Relaxed structures from a DFT study of Ni(CO)4 adsorbed on α-cristobalite SiO2(101) with 4.9 single silanols per nm²

They can include metastable forms and reference structures, such as a clean host or a free molecule. Learned potentials proposed many of the starting structures, and made any amorphous part.

A slab (C4H16NiO68Si32), relaxed in r2SCAN+rVV10 with the first 40 atoms held:
121
Lattice="12.8567 0 0 -2.0524 12.6918 0 0 0 29" pbc="T T F"
H 7.08 2.814 5
H 3.353 5.987 5
H -0.375 9.16 5
H 8.755 12.333 5
H 1.73 0.184 5.474
H 10.859 3.357 5.474
H 7.132 6.53 5.474
H 3.405 9.703 5.474
O 5.86 1.102 6.332
O 2.133 4.275 6.332
O 11.262 7.448 6.332
O 7.535 10.621 6.332
Si 6.589 2.542 6.355
Si 2.862 5.715 6.355
Si -0.866 8.888 6.355
Si 8.264 12.061 6.355
Si 2.254 0.294 6.843
O 9.267 0.518 6.773
Si 11.383 3.467 6.843
O 5.539 3.691 6.773
Si 7.656 6.64 6.843
O 1.812 6.864 6.773
Si 3.929 9.813 6.843
O 10.941 10.037 6.773
O 0 2.816 6.898
O 9.129 5.989 6.898
O 5.402 9.162 6.898
O 1.675 12.335 6.898
Si 5.232 0.017 7.345
O 2.383 1.84 7.29
Si 1.505 3.19 7.345
O 11.512 5.013 7.29
Si 10.634 6.363 7.345
O 7.785 8.186 7.29
Si 6.907 9.536 7.345
O 4.058 11.358 7.29
O 7.806 2.577 7.414
O 4.078 5.75 7.414
O 0.351 8.923 7.414
O 9.48 12.096 7.414
Si 10.775 11.237 7.845
Si 9.109 1.72 7.852
O 10.409 2.677 7.862
Si 5.377 4.893 7.855
O 6.681 5.846 7.863
Si 1.648 8.065 7.855
O 2.953 9.018 7.864
O -0.774 12.187 7.867
O 5.26 0.625 8.839
O 1.532 3.83 8.825
O 10.679 7.009 8.818
O 6.919 10.162 8.835
O 10.525 10.653 9.327
O 8.948 1.15 9.354
O 5.184 4.333 9.359
O 1.435 7.512 9.359
O 0.124 2.124 10.236
O 9.203 5.331 10.193
Si 9.993 6.743 10.246
Si 4.621 0.378 10.298
Si 0.877 3.559 10.268
O 5.471 8.501 10.261
Si 6.265 9.914 10.287
O 1.78 11.654 10.297
O 3.601 1.59 10.621
O -0.164 4.742 10.618
O 8.969 7.944 10.57
O 5.262 11.127 10.645
Si 11.04 10.825 10.847
Si 9.424 1.376 10.886
Si 5.665 4.531 10.895
Si 1.911 7.685 10.898
O -0.351 10.17 10.994
O 7.144 3.928 11.116
O 3.386 7.072 11.095
O 10.894 0.764 11.159
O 9.537 2.944 11.253
O 5.764 6.091 11.303
O 2.01 9.238 11.344
O -1.662 12.381 11.25
O 5.778 0.394 11.425
Si 12.454 1.091 11.375
O 2.041 3.584 11.39
Si 8.689 4.311 11.35
O 11.143 6.745 11.384
Si 4.92 7.466 11.388
O 7.429 9.902 11.413
Si 1.158 10.61 11.365
Si 8.753 9.037 11.747
O 8.367 0.608 11.827
Si 3.363 2.724 11.753
O 4.631 3.721 11.841
Si -0.4 5.877 11.752
O 0.874 6.869 11.836
O 10.012 10.052 11.826
Si 5.077 12.264 11.792
O -0.131 1.751 12.843
O 8.906 5.035 12.798
O 1.246 11.366 12.806
O 5.037 8.16 12.854
H 0.796 1.751 13.129
O 3.001 2.011 13.174
H 9.788 4.937 13.182
O -0.758 5.17 13.174
H 8.71 7.339 13.201
O 8.5 8.28 13.161
H 5.908 8.231 13.26
H 4.641 10.715 13.346
O 4.98 11.612 13.267
H 3.453 1.182 13.368
H -0.369 4.308 13.354
H 0.649 11.067 13.498
O 9.877 1.835 14.251
O -1.446 11.28 14.34
C 10.227 0.824 14.638
C 10.35 11.527 14.69
O 6.718 9.86 15
C 7.511 10.672 15.086
Ni 8.744 11.958 15.342
C 8.912 12.187 17.112
O 9.022 12.33 18.236

A slab (C4H16NiO68Si32), relaxed in r2SCAN+rVV10 with the first 40 atoms held:
121
Lattice="12.8567 0 0 -2.0524 12.6918 0 0 0 29" pbc="T T F"
H 7.08 2.814 5
H 3.353 5.987 5
H -0.375 9.16 5
H 8.755 12.333 5
H 1.73 0.184 5.474
H 10.859 3.357 5.474
H 7.132 6.53 5.474
H 3.405 9.703 5.474
O 5.86 1.102 6.332
O 2.133 4.275 6.332
O 11.262 7.448 6.332
O 7.535 10.621 6.332
Si 6.589 2.542 6.355
Si 2.862 5.715 6.355
Si -0.866 8.888 6.355
Si 8.264 12.061 6.355
Si 2.254 0.294 6.843
O 9.267 0.518 6.773
Si 11.383 3.467 6.843
O 5.539 3.691 6.773
Si 7.656 6.64 6.843
O 1.812 6.864 6.773
Si 3.929 9.813 6.843
O 10.941 10.037 6.773
O 0 2.816 6.898
O 9.129 5.989 6.898
O 5.402 9.162 6.898
O 1.675 12.335 6.898
Si 5.232 0.017 7.345
O 2.383 1.84 7.29
Si 1.505 3.19 7.345
O 11.512 5.013 7.29
Si 10.634 6.363 7.345
O 7.785 8.186 7.29
Si 6.907 9.536 7.345
O 4.058 11.358 7.29
O 7.806 2.577 7.414
O 4.078 5.75 7.414
O 0.351 8.923 7.414
O 9.48 12.096 7.414
Si 9.107 1.719 7.85
O 10.407 2.676 7.864
Si 5.38 4.892 7.853
O 6.68 5.849 7.863
Si 1.651 8.065 7.852
O 2.952 9.021 7.863
Si 10.779 11.236 7.852
O -0.776 12.194 7.863
O 5.243 0.656 8.827
O 1.505 3.825 8.83
O 10.643 7.013 8.819
O 6.928 10.188 8.818
O 8.92 1.139 9.345
O 1.468 7.484 9.348
O 10.588 10.647 9.343
O 5.204 4.32 9.354
O 5.46 8.529 10.223
Si 4.563 0.432 10.269
O 0.046 2.196 10.286
Si 0.84 3.607 10.281
O 9.206 5.356 10.262
Si 9.973 6.784 10.262
Si 6.245 9.945 10.254
O 1.701 11.722 10.252
O 3.572 1.662 10.603
O -0.163 4.828 10.619
O 8.947 7.985 10.592
O 5.221 11.151 10.58
Si 9.387 1.355 10.88
Si 5.672 4.547 10.89
Si 1.943 7.717 10.88
Si 11.057 10.866 10.879
O 10.851 0.736 11.149
O 3.411 7.107 11.145
O -0.331 10.252 11.136
O 7.141 3.938 11.159
O 5.792 6.116 11.248
O 2.063 9.289 11.225
O -1.676 12.437 11.225
O 9.507 2.92 11.252
O 5.722 0.432 11.4
Si 12.399 1.115 11.392
O 2.009 3.633 11.4
Si 8.691 4.306 11.392
O 11.144 6.833 11.376
Si 4.958 7.491 11.37
O 7.398 9.97 11.386
Si 1.21 10.651 11.375
Si -0.397 5.97 11.748
Si 8.72 9.108 11.744
Si 4.999 12.266 11.734
O 8.318 0.576 11.814
Si 3.339 2.783 11.752
O 4.608 3.781 11.835
O 0.886 6.949 11.836
O 9.998 10.093 11.827
O 5.197 8.181 12.828
O -0.244 1.73 12.883
O 8.94 4.957 12.865
O 1.432 11.299 12.852
H 0.665 1.723 13.212
O 2.987 2.082 13.178
H 9.861 4.964 13.166
O -0.795 5.309 13.179
H 6.105 8.137 13.161
O 8.36 8.383 13.157
H 2.332 11.248 13.199
O 4.691 11.546 13.162
H 5.079 10.676 13.311
H 8.785 7.542 13.354
H 3.512 1.324 13.452
H -0.296 4.569 13.533
O 8.079 11.598 13.979
O 6.731 2.241 14.064
C 7.726 12.543 14.507
C 7.699 1.903 14.561
C 10.48 2.584 15.296
O 11.295 3.381 15.287
Ni 9.206 1.329 15.354
C 8.845 0.928 17.064
O 8.612 0.674 18.149

A slab (C4H16NiO68Si32), relaxed in r2SCAN+rVV10 with the first 40 atoms held:
121
Lattice="12.8567 0 0 -2.0524 12.6918 0 0 0 29" pbc="T T F"
H 7.08 2.814 5
H 3.353 5.987 5
H -0.375 9.16 5
H 8.755 12.333 5
H 1.73 0.184 5.474
H 10.859 3.357 5.474
H 7.132 6.53 5.474
H 3.405 9.703 5.474
O 5.86 1.102 6.332
O 2.133 4.275 6.332
O 11.262 7.448 6.332
O 7.535 10.621 6.332
Si 6.589 2.542 6.355
Si 2.862 5.715 6.355
Si -0.866 8.888 6.355
Si 8.264 12.061 6.355
Si 2.254 0.294 6.843
O 9.267 0.518 6.773
Si 11.383 3.467 6.843
O 5.539 3.691 6.773
Si 7.656 6.64 6.843
O 1.812 6.864 6.773
Si 3.929 9.813 6.843
O 10.941 10.037 6.773
O 0 2.816 6.898
O 9.129 5.989 6.898
O 5.402 9.162 6.898
O 1.675 12.335 6.898
Si 5.232 0.017 7.345
O 2.383 1.84 7.29
Si 1.505 3.19 7.345
O 11.512 5.013 7.29
Si 10.634 6.363 7.345
O 7.785 8.186 7.29
Si 6.907 9.536 7.345
O 4.058 11.358 7.29
O 7.806 2.577 7.414
O 4.078 5.75 7.414
O 0.351 8.923 7.414
O 9.48 12.096 7.414
Si 9.108 1.721 7.852
O 10.408 2.677 7.863
Si 5.378 4.892 7.85
O 6.679 5.849 7.863
Si 1.65 8.063 7.853
O 2.951 9.021 7.863
Si 10.781 11.238 7.851
O -0.775 12.194 7.864
O 5.233 0.642 8.835
O 1.516 3.84 8.819
O 10.666 7.019 8.815
O 6.906 10.171 8.831
O 5.195 4.299 9.342
O 1.457 7.478 9.346
O 10.59 10.666 9.349
O 8.94 1.156 9.356
O 9.175 5.37 10.207
Si 9.972 6.779 10.244
Si 4.562 0.429 10.284
O 0.083 2.183 10.265
Si 0.847 3.612 10.263
O 5.406 8.569 10.277
Si 6.229 9.962 10.28
O 1.705 11.715 10.296
O 3.566 1.659 10.613
O -0.183 4.811 10.591
O 8.951 7.99 10.557
O 5.26 11.208 10.619
Si 9.408 1.399 10.89
Si 5.669 4.546 10.871
Si 1.921 7.692 10.884
Si 11.052 10.876 10.887
O 7.138 3.937 11.142
O 3.386 7.074 11.145
O 10.869 0.781 11.175
O 9.532 2.97 11.241
O 5.789 6.121 11.192
O 2.041 9.264 11.236
O -0.344 10.252 11.154
O -1.681 12.439 11.267
O 5.722 0.448 11.413
Si 12.424 1.14 11.401
O 2.018 3.663 11.377
Si 8.682 4.335 11.36
O 11.117 6.794 11.385
Si 4.928 7.475 11.384
O 7.394 9.949 11.404
Si 1.203 10.631 11.4
Si 3.335 2.8 11.743
Si -0.417 5.933 11.743
Si 8.721 9.086 11.726
O 8.334 0.651 11.837
O 4.615 3.783 11.832
O 0.856 6.923 11.83
O 9.98 10.099 11.82
Si 5.024 12.332 11.766
O 8.917 5.041 12.813
O -0.184 1.801 12.87
O 5.143 8.073 12.877
O 1.406 11.25 12.892
O 8.424 8.335 13.142
H 0.734 1.802 13.179
O 2.946 2.131 13.173
H 9.823 4.997 13.151
O -0.78 5.202 13.154
H 8.731 7.425 13.232
H 6.053 8.102 13.197
O 4.709 11.663 13.213
H -0.376 4.346 13.332
H 2.3 11.2 13.253
H 3.416 1.354 13.489
H 5.398 11.144 13.634
O -1.105 8.456 14.017
O 8.05 11.487 14.138
C 11.311 9.369 14.534
C 9.058 11.238 14.611
O 1.747 0.318 15.142
C -1.059 12.158 15.217
Ni 10.628 10.812 15.364
C 10.369 10.434 17.099
O 10.204 10.195 18.2

A slab (C4H16NiO68Si32), relaxed in r2SCAN+rVV10 with the first 40 atoms held:
121
Lattice="12.8567 0 0 -2.0524 12.6918 0 0 0 29" pbc="T T F"
H 7.08 2.814 5
H 3.353 5.987 5
H -0.375 9.16 5
H 8.755 12.333 5
H 1.73 0.184 5.474
H 10.859 3.357 5.474
H 7.132 6.53 5.474
H 3.405 9.703 5.474
O 5.86 1.102 6.332
O 2.133 4.275 6.332
O 11.262 7.448 6.332
O 7.535 10.621 6.332
Si 6.589 2.542 6.355
Si 2.862 5.715 6.355
Si -0.866 8.888 6.355
Si 8.264 12.061 6.355
Si 2.254 0.294 6.843
O 9.267 0.518 6.773
Si 11.383 3.467 6.843
O 5.539 3.691 6.773
Si 7.656 6.64 6.843
O 1.812 6.864 6.773
Si 3.929 9.813 6.843
O 10.941 10.037 6.773
O 0 2.816 6.898
O 9.129 5.989 6.898
O 5.402 9.162 6.898
O 1.675 12.335 6.898
Si 5.232 0.017 7.345
O 2.383 1.84 7.29
Si 1.505 3.19 7.345
O 11.512 5.013 7.29
Si 10.634 6.363 7.345
O 7.785 8.186 7.29
Si 6.907 9.536 7.345
O 4.058 11.358 7.29
O 7.806 2.577 7.414
O 4.078 5.75 7.414
O 0.351 8.923 7.414
O 9.48 12.096 7.414
Si 9.107 1.718 7.852
O 10.406 2.677 7.864
Si 5.379 4.892 7.854
O 6.679 5.849 7.863
Si 1.649 8.065 7.853
O 2.952 9.019 7.863
Si 10.779 11.238 7.853
O -0.775 12.193 7.863
O 5.237 0.649 8.832
O 1.52 3.845 8.815
O 10.651 7.013 8.82
O 6.931 10.175 8.824
O 8.926 1.136 9.348
O 5.205 4.319 9.358
O 1.449 7.491 9.351
O 10.579 10.668 9.351
O 0.053 2.192 10.232
Si 0.833 3.611 10.249
O 9.153 5.388 10.234
O 5.419 8.557 10.238
Si 4.567 0.431 10.282
Si 9.96 6.793 10.255
Si 6.236 9.956 10.257
O 1.716 11.715 10.28
O 3.569 1.659 10.614
O -0.19 4.82 10.568
O 8.957 8.014 10.578
O 5.241 11.19 10.563
Si 9.385 1.379 10.883
Si 5.652 4.562 10.898
Si 1.907 7.71 10.89
Si 11.042 10.892 10.888
O 3.378 7.104 11.145
O -0.351 10.27 11.141
O 10.854 0.783 11.169
O 9.493 2.955 11.211
O 7.119 3.963 11.204
O 5.762 6.135 11.238
O -1.687 12.461 11.248
O 2.023 9.277 11.257
O 5.729 0.446 11.412
Si 12.407 1.154 11.382
O 1.996 3.652 11.371
Si 8.676 4.334 11.376
O 11.114 6.799 11.39
Si 4.921 7.505 11.373
O 7.382 9.967 11.4
Si 1.192 10.655 11.399
Si 3.313 2.793 11.745
Si -0.421 5.928 11.73
Si 8.716 9.117 11.744
Si 5.014 12.284 11.737
O 8.317 0.615 11.829
O 4.589 3.785 11.843
O 0.85 6.922 11.832
O 9.976 10.126 11.835
O -0.188 1.846 12.833
O 8.968 4.991 12.84
O 5.148 8.192 12.834
O 1.38 11.304 12.876
H 9.897 4.974 13.12
O -0.785 5.18 13.133
O 4.726 11.531 13.15
H 0.726 1.808 13.153
O 2.916 2.114 13.168
H 6.02 8.06 13.227
O 8.383 8.376 13.154
H 2.274 11.33 13.237
H -0.412 4.304 13.286
H 8.798 7.523 13.323
H 5.059 10.632 13.252
H 3.414 1.353 13.485
O 9.687 2.079 14.284
O 6.179 5.342 14.295
O 5.002 0.712 14.745
C 8.647 2.32 14.677
C 6.51 4.324 14.683
C 5.812 1.488 14.962
Ni 7.028 2.735 15.345
C 7.174 2.873 17.128
O 7.265 2.959 18.259
